Relaxed structures from a DFT study of the MnP-type NiSi(010) / 4 atomic planes of hcp Ru(0001) / MnP-type NiSi(010) junction

They can include metastable forms and reference structures, such as a clean host or a free molecule. Learned potentials proposed many of the starting structures, and made any amorphous part.

The stack (86 Ni, 52 Ru and 86 Si atoms), relaxed in r2SCAN under constraints:
224
Lattice="7.3572 0 0 -2.681 11.4025 0 0 0 45" pbc="T T F"
Si 1.518 0.157 6.5
Si 5.903 0.803 6.5
Ni 2.554 2.312 6.5
Ni 0.392 3.739 6.5
Si 5.53 3.958 6.5
Si 2.557 4.604 6.5
Ni -0.792 6.112 6.5
Ni 4.404 7.54 6.5
Si 2.183 7.759 6.5
Si -0.789 8.405 6.5
Ni 3.219 9.913 6.5
Ni 1.058 11.341 6.5
Si 4.001 1.503 8.193
Si 1.029 2.149 8.193
Ni 6.166 2.368 8.193
Ni 4.004 3.796 8.193
Si 0.655 5.304 8.193
Si 5.04 5.95 8.193
Ni 2.82 6.169 8.193
Ni 0.658 7.597 8.193
Si 4.666 9.105 8.193
Si 1.694 9.751 8.193
Ni -0.526 9.97 8.193
Ni 4.669 11.397 8.193
Si 1.518 0.157 9.886
Si 5.903 0.803 9.886
Ni 2.554 2.312 9.886
Ni 0.392 3.739 9.886
Si 5.53 3.958 9.886
Si 2.557 4.604 9.886
Ni -0.792 6.112 9.886
Ni 4.404 7.54 9.886
Si 2.183 7.759 9.886
Si -0.789 8.405 9.886
Ni 3.219 9.913 9.886
Ni 1.058 11.341 9.886
Si 5 5.933 11.546
Si 4.012 1.522 11.56
Si 1.01 2.137 11.559
Ni 6.157 2.375 11.575
Ni 3.981 3.805 11.578
Si 0.657 5.3 11.569
Ni 2.798 6.176 11.588
Ni 0.663 7.602 11.568
Si 4.692 9.105 11.565
Si 1.716 9.731 11.579
Ni -0.516 9.97 11.572
Ni 4.676 11.399 11.583
Ni 2.518 2.324 13.226
Ni -0.827 6.103 13.188
Ni 1.079 11.343 13.191
Si 1.529 0.142 13.294
Si 5.953 0.799 13.308
Ni 0.355 3.732 13.266
Si 5.476 3.888 13.301
Si 2.509 4.633 13.306
Ni 4.421 7.543 13.261
Si 2.215 7.79 13.283
Si -0.753 8.387 13.28
Ni 3.298 9.911 13.263
Si 4.964 5.841 14.817
Si 3.914 1.481 14.874
Si 0.516 5.363 14.87
Ni 0.75 7.736 14.946
Ni -0.513 9.956 14.924
Si 1.801 9.976 14.931
Si 1.013 2.175 14.975
Ni 6.109 2.342 15.007
Ni 3.879 3.766 14.974
Ni -2.582 11.401 15.05
Ni 2.751 6.139 15.078
Si 4.724 9.043 15.051
Ni 0.248 3.719 16.613
Ni 4.591 7.286 16.567
Ni 3.357 10.069 16.648
Ni 2.484 2.25 16.655
Ni 4.165 0.411 16.81
Si 2.521 7.848 16.828
Si -0.754 8.151 16.759
Si 6.526 1.041 16.929
Si 2.48 4.569 16.901
Si 6.01 5.42 16.875
Ni 0.822 6.259 16.87
Ni 0.96 9.478 16.903
Si -0.948 11.191 16.904
Si 4.778 2.918 16.975
Ru 3.598 5.983 18.707
Ru 5.753 4.16 18.818
Ru -1.104 6.837 18.801
Ru 4.121 8.589 18.842
Ru 4.68 11.174 18.765
Ru 2.623 0.728 18.923
Ru 5.21 1.528 18.917
Ru 0.537 2.416 18.852
Ru 3.122 3.304 18.916
Ru 0.988 5.001 18.945
Ru 1.45 7.739 18.918
Ru -0.62 9.471 18.887
Ru 2.06 10.344 18.959
Ru 2.568 4.815 20.948
Ru 5.139 5.661 20.912
Ru 3.058 7.417 20.924
Ru 4.167 0.386 21.045
Ru 6.788 1.255 20.969
Ru 2.024 2.165 20.993
Ru 4.678 3.023 20.997
Ru -0.086 3.855 20.976
Ru 0.431 6.522 20.989
Ru -1.693 8.299 20.951
Ru 0.945 9.182 21.016
Ru 3.598 10.055 20.987
Ru -1.167 10.938 20.989
Ru 3.094 3.375 23.045
Ru 5.705 4.194 23.02
Ru -1.157 6.833 23.022
Ru 2.583 0.705 23.073
Ru 5.232 1.553 23.114
Ru 0.43 2.415 23.096
Ru 0.979 5.05 23.051
Ru 3.589 5.969 23.06
Ru 1.514 7.682 23.06
Ru 4.123 8.584 23.059
Ru -0.638 9.448 23.053
Ru 2.03 10.316 23.118
Ru 4.64 11.224 23.106
Ru 2.028 2.241 25.092
Ru 5.156 5.689 25.113
Ru 0.383 6.514 25.117
Ru -1.673 8.285 25.135
Ru 0.889 9.118 25.14
Ru 4.604 3.072 25.176
Ru -0.118 3.932 25.15
Ru 2.459 4.826 25.152
Ru 3.584 10.05 25.201
Ru -1.1 10.904 25.163
Ru 4.131 0.367 25.263
Ru 6.762 1.259 25.335
Ru 3.112 7.433 25.284
Si 5.475 4.272 27.048
Si 4.456 1.807 27.134
Si 0.572 2.697 27.142
Si 1.715 6.873 27.143
Ni 2.256 1.084 27.219
Si 4.706 6.709 27.2
Ni 2.239 9.003 27.221
Si 0.547 10.409 27.176
Si -2.165 11.057 27.229
Ni 2.885 3.532 27.407
Ni 0.574 4.984 27.385
Ni -0.46 7.667 27.427
Ni 4.588 8.919 27.459
Ni 3.06 11.326 27.498
Ni 0.355 1.252 29.029
Ni -0.782 3.631 29.035
Ni 4.448 5.089 28.998
Si 2.178 5.157 29
Si -0.734 5.99 29.027
Ni 3.15 7.336 29
Si -1.265 9.078 29.111
Si 5.503 1.532 29.208
Si 2.604 2.062 29.199
Si 3.134 9.694 29.172
Ni -0.254 11.148 29.233
Ni 0.959 8.833 29.251
Si 0.618 2.804 30.744
Si 5.035 3.52 30.739
Si 4.606 6.596 30.74
Si 1.666 7.216 30.748
Ni 2.797 3.692 30.79
Ni 0.637 5.101 30.755
Ni -0.586 7.46 30.797
Ni 4.581 8.878 30.81
Si 1.242 10.436 30.813
Si -1.758 11.037 30.835
Ni 3.408 11.283 30.821
Ni 3.971 1.326 30.87
Ni 0.351 1.252 32.48
Si 5.506 1.501 32.506
Si 2.494 2.126 32.486
Ni -0.82 3.624 32.465
Ni 4.365 5.045 32.466
Si 2.137 5.266 32.474
Si -0.832 5.908 32.467
Ni 3.169 7.397 32.472
Ni 1.007 8.831 32.471
Si -1.212 9.062 32.479
Si 3.157 9.694 32.495
Ni -0.182 11.225 32.499
Ni 3.955 1.302 34.166
Si 0.605 2.81 34.166
Si 4.99 3.456 34.166
Ni 2.77 3.675 34.166
Ni 0.609 5.103 34.166
Si 4.617 6.611 34.166
Si 1.644 7.257 34.166
Ni -0.576 7.476 34.166
Ni 4.62 8.903 34.166
Si 1.27 10.412 34.166
Si -1.702 11.058 34.166
Ni 3.435 11.277 34.166
Ni 0.343 1.245 35.859
Si 5.48 1.464 35.859
Si 2.508 2.11 35.859
Ni -0.842 3.618 35.859
Ni 4.354 5.046 35.859
Si 2.134 5.265 35.859
Si -0.838 5.911 35.859
Ni 3.17 7.419 35.859
Ni 1.008 8.847 35.859
Si -1.212 9.066 35.859
Si 3.173 9.712 35.859
Ni -0.177 11.22 35.859
Ni 3.955 1.302 37.552
Si 0.605 2.81 37.552
Si 4.99 3.456 37.552
Ni 2.77 3.675 37.552
Ni 0.609 5.103 37.552
Si 4.617 6.611 37.552
Si 1.644 7.257 37.552
Ni -0.576 7.476 37.552
Ni 4.62 8.903 37.552
Si 1.27 10.412 37.552
Si -1.702 11.058 37.552
Ni 3.435 11.277 37.552

The stack (85 Ni, 52 Ru and 85 Si atoms), relaxed in r2SCAN under constraints:
222
Lattice="7.3572 0 0 -2.681 11.4025 0 0 0 45" pbc="T T F"
Si 1.518 0.157 6.5
Si 5.903 0.803 6.5
Ni 2.554 2.312 6.5
Ni 0.392 3.739 6.5
Si 5.53 3.958 6.5
Si 2.557 4.604 6.5
Ni -0.792 6.112 6.5
Ni 4.404 7.54 6.5
Si 2.183 7.759 6.5
Si -0.789 8.405 6.5
Ni 3.219 9.913 6.5
Ni 1.058 11.341 6.5
Si 4.001 1.503 8.193
Si 1.029 2.149 8.193
Ni 6.166 2.368 8.193
Ni 4.004 3.796 8.193
Si 0.655 5.304 8.193
Si 5.04 5.95 8.193
Ni 2.82 6.169 8.193
Ni 0.658 7.597 8.193
Si 4.666 9.105 8.193
Si 1.694 9.751 8.193
Ni -0.526 9.97 8.193
Ni 4.669 11.397 8.193
Si 1.518 0.157 9.886
Si 5.903 0.803 9.886
Ni 2.554 2.312 9.886
Ni 0.392 3.739 9.886
Si 5.53 3.958 9.886
Si 2.557 4.604 9.886
Ni -0.792 6.112 9.886
Ni 4.404 7.54 9.886
Si 2.183 7.759 9.886
Si -0.789 8.405 9.886
Ni 3.219 9.913 9.886
Ni 1.058 11.341 9.886
Si 4.999 5.932 11.545
Si 4.012 1.523 11.559
Si 1.009 2.138 11.559
Ni 6.156 2.375 11.576
Ni 3.98 3.806 11.578
Si 0.657 5.3 11.568
Ni 2.798 6.175 11.588
Ni 0.663 7.602 11.567
Si 4.692 9.105 11.564
Si 1.716 9.731 11.579
Ni -0.516 9.969 11.573
Ni 4.676 11.399 11.582
Ni 2.516 2.326 13.224
Ni -0.829 6.101 13.188
Ni 1.077 11.344 13.188
Si 1.527 0.141 13.294
Si 5.954 0.799 13.307
Ni 0.354 3.735 13.265
Si 5.472 3.886 13.305
Si 2.51 4.635 13.307
Ni 4.421 7.543 13.257
Si 2.215 7.79 13.282
Si -0.749 8.383 13.281
Ni 3.299 9.912 13.261
Si 4.962 5.846 14.818
Si 3.908 1.483 14.872
Si 0.512 5.364 14.872
Ni -0.511 9.954 14.916
Si 1.807 9.988 14.932
Si 1.01 2.178 14.97
Ni 6.101 2.336 15.01
Ni 3.877 3.769 14.979
Ni 0.758 7.739 14.956
Ni 0.101 0.002 15.055
Ni 2.75 6.14 15.081
Si 4.727 9.043 15.051
Ni 0.243 3.711 16.615
Ni 4.591 7.296 16.573
Ni 2.48 2.243 16.655
Ni 3.365 10.066 16.653
Ni 4.202 0.437 16.812
Si 2.512 7.855 16.815
Si -0.739 8.15 16.758
Si 6.567 1.074 16.946
Si 2.481 4.565 16.911
Si 6.002 5.417 16.874
Ni 0.825 6.246 16.873
Ni 0.961 9.505 16.901
Si -0.937 11.183 16.902
Si 4.769 2.914 16.984
Ru 3.609 5.983 18.702
Ru 5.764 4.155 18.821
Ru -1.095 6.838 18.781
Ru 4.689 11.172 18.76
Ru 2.633 0.725 18.917
Ru 5.23 1.531 18.931
Ru 0.542 2.418 18.855
Ru 3.13 3.301 18.918
Ru 1.459 7.741 18.915
Ru 4.129 8.585 18.855
Ru -0.616 9.468 18.883
Ru 0.999 4.999 18.955
Ru 2.069 10.348 18.96
Ru 5.148 5.664 20.916
Ru 3.059 7.404 20.919
Ru 4.164 0.394 21.035
Ru 6.826 1.255 20.977
Ru 2.021 2.15 20.998
Ru 4.687 3.048 21.002
Ru -0.085 3.857 20.987
Ru 2.593 4.798 20.965
Ru 0.433 6.526 20.979
Ru -1.674 8.295 20.954
Ru 0.949 9.193 21.008
Ru 3.618 10.049 20.985
Ru -1.155 10.927 20.999
Ru 5.248 1.577 23.049
Ru 1.019 5.07 23.043
Ru -1.153 6.812 23.019
Ru 1.489 7.712 23.033
Ru 2.574 0.678 23.093
Ru 0.442 2.421 23.126
Ru 3.083 3.315 23.064
Ru 5.699 4.236 23.074
Ru 3.626 5.944 23.077
Ru 4.128 8.557 23.052
Ru -0.601 9.447 23.09
Ru 2.063 10.329 23.095
Ru 4.66 11.222 23.115
Ru 2.01 2.165 25.145
Ru 4.597 3.038 25.102
Ru -0.083 4.003 25.134
Ru 2.547 4.758 25.146
Ru 0.413 6.55 25.091
Ru -1.698 8.283 25.123
Ru 4.185 0.443 25.15
Ru 3.033 7.423 25.154
Ru 0.988 9.221 25.201
Ru 3.683 10.021 25.153
Ru 5.135 5.686 25.296
Ru -1.096 10.893 25.275
Ru 6.719 1.308 25.368
Si 0.205 2.932 27.144
Si 1.367 7.737 27.063
Si 0.633 10.812 27.108
Si 0.473 0.305 27.236
Si 4.604 4.198 27.191
Si 4.264 7.292 27.162
Ni 4.652 1.805 27.312
Ni 1.159 5.391 27.25
Ni -0.87 6.936 27.318
Ni -2.093 9.43 27.34
Ni 2.489 3.21 27.402
Ni 2.967 10.888 27.354
Si 3.087 1.58 28.916
Ni 6.032 3.291 28.935
Si 2.674 4.828 28.919
Si -0.288 5.389 28.94
Ni 4.84 5.681 28.941
Ni 2.688 7.111 28.898
Si -0.685 8.54 28.913
Si 3.674 9.276 28.892
Ni 1.436 9.41 28.897
Si 5.991 0.999 28.994
Ni 0.844 1.801 29.011
Ni -0.68 10.873 28.957
Ni 2.428 3.218 30.608
Si 0.201 3.446 30.618
Si 4.578 4.093 30.613
Ni 1.236 5.589 30.642
Ni -0.938 7.007 30.628
Si 4.194 7.245 30.609
Si 1.226 7.878 30.602
Ni -2.135 9.372 30.609
Si 0.85 11.023 30.621
Si 0.547 0.248 30.653
Ni 4.564 1.79 30.659
Ni 3.064 10.805 30.654
Si 6.021 0.985 32.318
Si 3.03 1.62 32.317
Ni 0.82 1.848 32.308
Ni 6.021 3.278 32.31
Si 2.681 4.776 32.307
Si -0.307 5.422 32.313
Ni 4.833 5.65 32.31
Ni 2.672 7.075 32.309
Si -0.676 8.575 32.304
Si 3.705 9.214 32.313
Ni 1.483 9.441 32.309
Ni -0.676 10.865 32.316
Si 0.563 0.277 33.997
Ni 4.571 1.786 33.997
Ni 2.409 3.213 33.997
Si 0.189 3.432 33.997
Si 4.574 4.078 33.997
Ni 1.225 5.586 33.997
Ni -0.937 7.014 33.997
Si 4.2 7.233 33.997
Si 1.228 7.879 33.997
Ni -2.121 9.387 33.997
Ni 3.074 10.815 33.997
Si 0.854 11.034 33.997
Si 6.018 0.977 35.69
Si 3.045 1.623 35.69
Ni 0.825 1.842 35.69
Ni 6.021 3.27 35.69
Si 2.672 4.778 35.69
Si -0.301 5.424 35.69
Ni 4.836 5.643 35.69
Ni 2.675 7.071 35.69
Si -0.674 8.579 35.69
Si 3.71 9.225 35.69
Ni 1.49 9.444 35.69
Ni -0.671 10.871 35.69
Si 0.563 0.277 37.383
Ni 4.571 1.786 37.383
Ni 2.409 3.213 37.383
Si 0.189 3.432 37.383
Si 4.574 4.078 37.383
Ni 1.225 5.586 37.383
Ni -0.937 7.014 37.383
Si 4.2 7.233 37.383
Si 1.228 7.879 37.383
Ni -2.121 9.387 37.383
Ni 3.074 10.815 37.383
Si 0.854 11.034 37.383

The stack (84 Ni, 52 Ru and 84 Si atoms), relaxed in r2SCAN under constraints:
220
Lattice="7.3572 0 0 -2.681 11.4025 0 0 0 45" pbc="T T F"
Si 1.518 0.157 6.5
Si 5.903 0.803 6.5
Ni 2.554 2.312 6.5
Ni 0.392 3.739 6.5
Si 5.53 3.958 6.5
Si 2.557 4.604 6.5
Ni -0.792 6.112 6.5
Ni 4.404 7.54 6.5
Si 2.183 7.759 6.5
Si -0.789 8.405 6.5
Ni 3.219 9.913 6.5
Ni 1.058 11.341 6.5
Si 4.001 1.503 8.193
Si 1.029 2.149 8.193
Ni 6.166 2.368 8.193
Ni 4.004 3.796 8.193
Si 0.655 5.304 8.193
Si 5.04 5.95 8.193
Ni 2.82 6.169 8.193
Ni 0.658 7.597 8.193
Si 4.666 9.105 8.193
Si 1.694 9.751 8.193
Ni -0.526 9.97 8.193
Ni 4.669 11.397 8.193
Si 1.518 0.157 9.886
Si 5.903 0.803 9.886
Ni 2.554 2.312 9.886
Ni 0.392 3.739 9.886
Si 5.53 3.958 9.886
Si 2.557 4.604 9.886
Ni -0.792 6.112 9.886
Ni 4.404 7.54 9.886
Si 2.183 7.759 9.886
Si -0.789 8.405 9.886
Ni 3.219 9.913 9.886
Ni 1.058 11.341 9.886
Ni 7.348 0.001 11.571
Si 4.01 1.502 11.576
Si 1.021 2.147 11.568
Ni 6.163 2.376 11.571
Ni 4.003 3.801 11.575
Si 0.657 5.3 11.579
Si 5.035 5.941 11.57
Ni 2.815 6.166 11.573
Ni 0.654 7.59 11.567
Si 4.667 9.11 11.566
Si 1.678 9.747 11.566
Ni -0.533 9.975 11.576
Ni 2.562 2.316 13.237
Ni 4.394 7.528 13.233
Si -0.807 8.376 13.231
Ni 3.209 9.915 13.227
Si 1.522 0.172 13.266
Si 5.905 0.818 13.267
Ni 0.399 3.733 13.259
Si 5.536 3.97 13.267
Si 2.56 4.609 13.286
Ni -0.799 6.099 13.269
Si 2.181 7.742 13.264
Ni 1.071 11.346 13.275
Ni 7.343 0.011 14.946
Si 4.005 1.562 14.95
Si 1.043 2.106 14.945
Ni 0.651 7.601 14.925
Si 4.627 9.116 14.902
Ni -0.522 9.928 14.871
Ni 6.175 2.404 14.951
Ni 4.032 3.837 14.971
Si 0.654 5.272 14.971
Si 5.016 5.996 14.985
Ni 2.772 6.134 15.005
Si 1.723 9.713 14.961
Ni -0.755 6.158 16.546
Ni 4.308 7.581 16.541
Ni 1.102 11.344 16.456
Ni 2.496 2.109 16.627
Ni 0.491 3.668 16.565
Ni 3.278 9.928 16.58
Si 5.89 0.936 16.71
Si 5.627 4.016 16.711
Si -0.878 8.43 16.653
Si -1.188 11.065 16.726
Si 2.751 4.45 16.814
Si 2.001 7.664 16.753
Ru 6.548 2.43 18.593
Ru 2.435 5.991 18.639
Ru 0.324 7.641 18.571
Ru -1.891 9.468 18.552
Ru 1.351 0.746 18.746
Ru 3.972 1.5 18.716
Ru 4.446 4.171 18.732
Ru 5.108 6.771 18.74
Ru 0.767 10.315 18.738
Ru 1.823 3.3 18.781
Ru -0.274 5.036 18.757
Ru 2.92 8.598 18.763
Ru 3.366 11.19 18.791
Ru -0.801 10.58 20.749
Ru 4.519 0.068 20.814
Ru -0.212 0.989 20.811
Ru 2.445 1.824 20.849
Ru 5.034 2.686 20.799
Ru 2.896 4.47 20.84
Ru 5.553 5.306 20.82
Ru 0.842 6.205 20.773
Ru 3.48 7.071 20.801
Ru -1.265 7.975 20.767
Ru 1.317 8.829 20.801
Ru 3.995 9.73 20.843
Ru 0.282 3.569 20.869
Ru 1.374 0.62 22.931
Ru 4 1.535 22.937
Ru 6.552 2.413 22.936
Ru 1.856 3.272 22.919
Ru 4.456 4.14 22.935
Ru -0.221 5.085 22.923
Ru 2.368 5.941 22.904
Ru 5.048 6.792 22.875
Ru 0.266 7.666 22.874
Ru 2.917 8.548 22.852
Ru -1.788 9.408 22.906
Ru 0.786 10.307 22.886
Ru 3.452 11.208 22.883
Ru 3.479 7.085 24.921
Ru 1.384 8.845 24.931
Ru 3.988 9.678 24.948
Ru 4.607 0.021 24.987
Ru 0.229 3.587 24.977
Ru 2.865 4.447 24.986
Ru 5.556 5.278 24.958
Ru -0.677 10.533 24.975
Ru -0.091 1.004 25.059
Ru 2.385 1.774 25.068
Ru 5.016 2.724 25.108
Ru 0.909 6.247 25.111
Ru -1.324 7.916 25.14
Si 3.855 11.142 26.865
Si 3.857 1.141 26.951
Si 0.917 4.798 26.984
Si 0.213 8.004 26.954
Si 4.586 8.609 26.996
Si 3.841 4.174 27.063
Ni 4.751 6.338 27.126
Ni 1.277 10.179 27.148
Ni 1.66 0.229 27.182
Ni 0.739 2.487 27.156
Ni 6.054 3.919 27.205
Ni 2.439 7.668 27.158
Si 6.529 2.281 28.739
Ni 4.288 2.562 28.733
Si 3.173 6.173 28.741
Ni -1.247 7.854 28.74
Si -0.281 10.012 28.719
Ni 5.392 0.215 28.773
Si 2.103 1.741 28.801
Ni 2.174 4.035 28.777
Si -1.203 5.545 28.754
Ni 0.919 6.388 28.757
Si 2.674 9.289 28.753
Ni 4.841 10.164 28.777
Si 6.948 0.375 30.437
Ni 5.877 3.946 30.425
Si 0.673 4.826 30.429
Si 0.261 7.983 30.428
Si 4.641 8.612 30.446
Ni 1.276 10.127 30.444
Ni 1.816 0.156 30.463
Si 3.981 1.022 30.452
Ni 0.656 2.528 30.48
Si 3.669 4.179 30.45
Ni 4.676 6.331 30.453
Ni 2.485 7.746 30.461
Ni 5.432 0.213 32.133
Si 2.102 1.724 32.141
Si 6.469 2.362 32.136
Ni 4.259 2.589 32.133
Ni 2.105 4.019 32.128
Si -1.239 5.515 32.125
Si 3.132 6.163 32.132
Ni 0.912 6.388 32.13
Ni -1.255 7.811 32.132
Si 2.748 9.324 32.127
Si -0.229 9.956 32.138
Ni 4.91 10.189 32.131
Ni 1.831 0.154 33.818
Si 6.968 0.373 33.818
Si 3.996 1.019 33.818
Ni 0.646 2.527 33.818
Ni 5.842 3.955 33.818
Si 3.622 4.174 33.818
Si 0.649 4.82 33.818
Ni 4.657 6.328 33.818
Ni 2.496 7.755 33.818
Si 0.276 7.974 33.818
Si 4.661 8.62 33.818
Ni 1.311 10.129 33.818
Ni 5.443 0.21 35.511
Si 2.093 1.719 35.511
Si 6.478 2.365 35.511
Ni 4.258 2.584 35.511
Ni 2.097 4.011 35.511
Si -1.253 5.52 35.511
Si 3.132 6.166 35.511
Ni 0.912 6.385 35.511
Ni -1.25 7.812 35.511
Si 2.758 9.321 35.511
Si -0.214 9.966 35.511
Ni 4.923 10.186 35.511
Ni 1.831 0.154 37.204
Si 6.968 0.373 37.204
Si 3.996 1.019 37.204
Ni 0.646 2.527 37.204
Ni 5.842 3.955 37.204
Si 3.622 4.174 37.204
Si 0.649 4.82 37.204
Ni 4.657 6.328 37.204
Ni 2.496 7.755 37.204
Si 0.276 7.974 37.204
Si 4.661 8.62 37.204
Ni 1.311 10.129 37.204

One of the parted halves (43 Ni, 52 Ru and 43 Si atoms), relaxed in r2SCAN with the first 36 atoms held:
138
Lattice="7.3572 0 0 -2.681 11.4025 0 0 0 45" pbc="T T F"
Si 3.778 0.147 6.5
Ni 0.429 1.655 6.5
Ni 5.624 3.083 6.5
Si 3.404 3.302 6.5
Si 0.432 3.948 6.5
Ni 4.44 5.456 6.5
Ni 2.278 6.884 6.5
Si 0.058 7.103 6.5
Si 4.443 7.748 6.5
Ni 1.094 9.257 6.5
Ni -1.068 10.684 6.5
Si 4.069 10.903 6.5
Si 1.876 0.847 8.193
Si 6.261 1.493 8.193
Ni 4.04 1.712 8.193
Ni 1.879 3.139 8.193
Si 5.887 4.648 8.193
Si 2.915 5.294 8.193
Ni 0.694 5.513 8.193
Ni -1.467 6.94 8.193
Si 2.541 8.449 8.193
Si -0.432 9.095 8.193
Ni 4.706 9.314 8.193
Ni 2.544 10.741 8.193
Si 3.778 0.147 9.886
Ni 0.429 1.655 9.886
Ni 5.624 3.083 9.886
Si 3.404 3.302 9.886
Si 0.432 3.948 9.886
Ni 4.44 5.456 9.886
Ni 2.278 6.884 9.886
Si 0.058 7.103 9.886
Si 4.443 7.748 9.886
Ni 1.094 9.257 9.886
Ni -1.068 10.684 9.886
Si 4.069 10.903 9.886
Si 1.89 0.842 11.567
Si 6.241 1.461 11.553
Ni 4.034 1.708 11.567
Ni 1.881 3.141 11.568
Si 5.897 4.656 11.551
Si 2.908 5.295 11.565
Ni 0.687 5.531 11.577
Ni -1.465 6.959 11.578
Si 2.543 8.446 11.581
Si -0.424 9.085 11.584
Ni 4.699 9.315 11.585
Ni 2.531 10.734 11.592
Ni 0.406 1.64 13.205
Ni 5.627 3.069 13.242
Si 0.39 3.957 13.23
Ni 4.486 5.466 13.214
Ni -1.073 10.679 13.237
Si 3.801 0.132 13.307
Si 3.427 3.29 13.254
Ni 2.279 6.892 13.268
Si 0.032 7.114 13.324
Si 4.457 7.751 13.303
Ni 1.101 9.235 13.297
Si 4.043 10.861 13.313
Si 1.875 0.936 14.828
Ni 1.812 3.236 14.796
Si 2.957 5.272 14.821
Si 6.263 1.433 14.902
Ni 0.671 5.528 14.924
Ni 4.07 1.707 14.973
Si 5.88 4.626 14.96
Ni -1.472 6.942 15.035
Si -0.396 9.289 14.986
Ni 4.67 9.305 14.976
Si 2.519 8.365 15.066
Ni 2.554 10.707 15.065
Ni 4.398 5.145 16.639
Ni 2.288 6.616 16.615
Ni -0.214 3.961 16.74
Ni 1.151 9.293 16.669
Ni -1.104 11.02 16.653
Ni 2.325 1.977 16.814
Si 3.915 0.214 16.867
Si 4.823 2.911 16.851
Si 2.088 4.243 16.865
Si 0.115 6.805 16.874
Si 4.323 7.457 16.866
Ni -1.222 8.62 16.926
Si -0.025 1.495 16.987
Si 3.913 10.202 17.003
Ru 1.109 5.329 18.737
Ru 5.44 1.754 18.813
Ru 3.332 3.527 18.765
Ru 2.203 10.509 18.799
Ru 0.193 0.012 18.891
Ru 0.736 2.686 18.892
Ru 5.887 4.432 18.894
Ru 3.768 6.164 18.908
Ru -1 7.035 18.938
Ru 1.691 7.921 18.883
Ru 4.328 8.772 18.903
Ru 2.766 0.848 18.958
Ru -0.362 9.708 18.95
Ru 4.361 0.609 20.977
Ru 6.971 1.503 20.98
Ru 2.26 2.384 20.991
Ru 4.851 3.242 20.959
Ru 0.102 4.145 20.967
Ru 2.708 5.003 20.966
Ru 5.331 5.866 20.994
Ru 0.616 6.763 20.964
Ru 3.224 7.652 20.988
Ru -1.472 8.53 21.025
Ru 1.155 9.394 20.997
Ru 3.76 10.282 21.001
Ru -0.975 11.14 21.041
Ru 0.131 0.037 23.112
Ru 2.784 0.914 23.111
Ru 5.394 1.784 23.099
Ru 0.661 2.672 23.093
Ru 3.286 3.549 23.086
Ru 5.901 4.408 23.094
Ru 1.169 5.3 23.08
Ru 3.77 6.173 23.094
Ru -0.937 7.041 23.1
Ru 1.681 7.924 23.114
Ru 4.298 8.805 23.106
Ru -0.417 9.681 23.126
Ru 2.209 10.558 23.108
Ru 4.333 0.633 25.142
Ru 6.94 1.505 25.137
Ru 2.213 2.386 25.126
Ru 4.824 3.259 25.129
Ru 0.095 4.131 25.123
Ru 2.718 5.016 25.134
Ru 5.342 5.879 25.119
Ru 0.608 6.763 25.141
Ru 3.223 7.643 25.137
Ru -1.49 8.517 25.138
Ru 1.127 9.395 25.148
Ru -0.982 11.159 25.142
Ru 3.746 10.276 25.151

One of the parted halves (42 Ni and 42 Si atoms), relaxed in r2SCAN with the first 36 atoms held:
84
Lattice="7.3572 0 0 -2.681 11.4025 0 0 0 45" pbc="T T F"
Si 0.699 0.552 34.185
Si 5.084 1.198 34.185
Ni 2.864 1.417 34.185
Ni 0.702 2.845 34.185
Si 4.71 4.353 34.185
Si 1.738 4.999 34.185
Ni -0.482 5.218 34.185
Ni 4.713 6.645 34.185
Si 1.364 8.154 34.185
Si -1.608 8.8 34.185
Ni 3.529 9.019 34.185
Ni 1.367 10.446 34.185
Ni 6.609 1.36 35.878
Ni 4.448 2.788 35.878
Si 2.227 3.007 35.878
Si -0.745 3.653 35.878
Ni 3.263 5.161 35.878
Ni 1.102 6.589 35.878
Si -1.119 6.808 35.878
Si 3.266 7.454 35.878
Ni -0.083 8.962 35.878
Ni -2.245 10.389 35.878
Si 2.893 10.609 35.878
Si -0.08 11.254 35.878
Si 0.699 0.552 37.571
Si 5.084 1.198 37.571
Ni 2.864 1.417 37.571
Ni 0.702 2.845 37.571
Si 4.71 4.353 37.571
Si 1.738 4.999 37.571
Ni -0.482 5.218 37.571
Ni 4.713 6.645 37.571
Si 1.364 8.154 37.571
Si -1.608 8.8 37.571
Ni 3.529 9.019 37.571
Ni 1.367 10.446 37.571
Si 0.75 0.596 27.48
Si 5.074 1.106 27.472
Ni 0.688 2.87 27.549
Si 4.761 4.401 27.478
Si 1.728 4.907 27.471
Ni 4.7 6.674 27.549
Si 1.417 8.2 27.48
Si -1.617 8.712 27.472
Ni 1.352 10.472 27.549
Ni 2.853 1.433 27.579
Ni -0.492 5.236 27.578
Ni 3.52 9.038 27.579
Ni 6.6 1.358 29.147
Ni 4.462 2.798 29.115
Si 2.238 2.998 29.124
Si -0.732 3.643 29.124
Ni 3.254 5.16 29.147
Ni 1.116 6.599 29.117
Si -1.107 6.799 29.124
Si 3.28 7.445 29.125
Ni -0.091 8.961 29.148
Ni -2.231 10.399 29.12
Si 2.903 10.599 29.126
Si -0.067 11.245 29.126
Si 0.71 0.551 30.801
Si 5.074 1.189 30.806
Ni 2.863 1.422 30.838
Ni 0.701 2.843 30.836
Si 4.721 4.35 30.8
Si 1.728 4.989 30.806
Ni -0.483 5.222 30.837
Ni 4.713 6.643 30.836
Si 1.375 8.151 30.801
Si -1.618 8.789 30.806
Ni 3.528 9.023 30.838
Ni 1.367 10.444 30.838
Ni 6.613 1.353 32.494
Ni 4.453 2.781 32.498
Si 2.235 3.015 32.508
Si -0.755 3.648 32.507
Ni 3.267 5.154 32.494
Ni 1.107 6.581 32.498
Si -1.111 6.815 32.508
Si 3.256 7.447 32.507
Ni -0.079 8.955 32.494
Ni -2.238 10.383 32.499
Si 2.901 10.617 32.509
Si -0.089 11.249 32.507
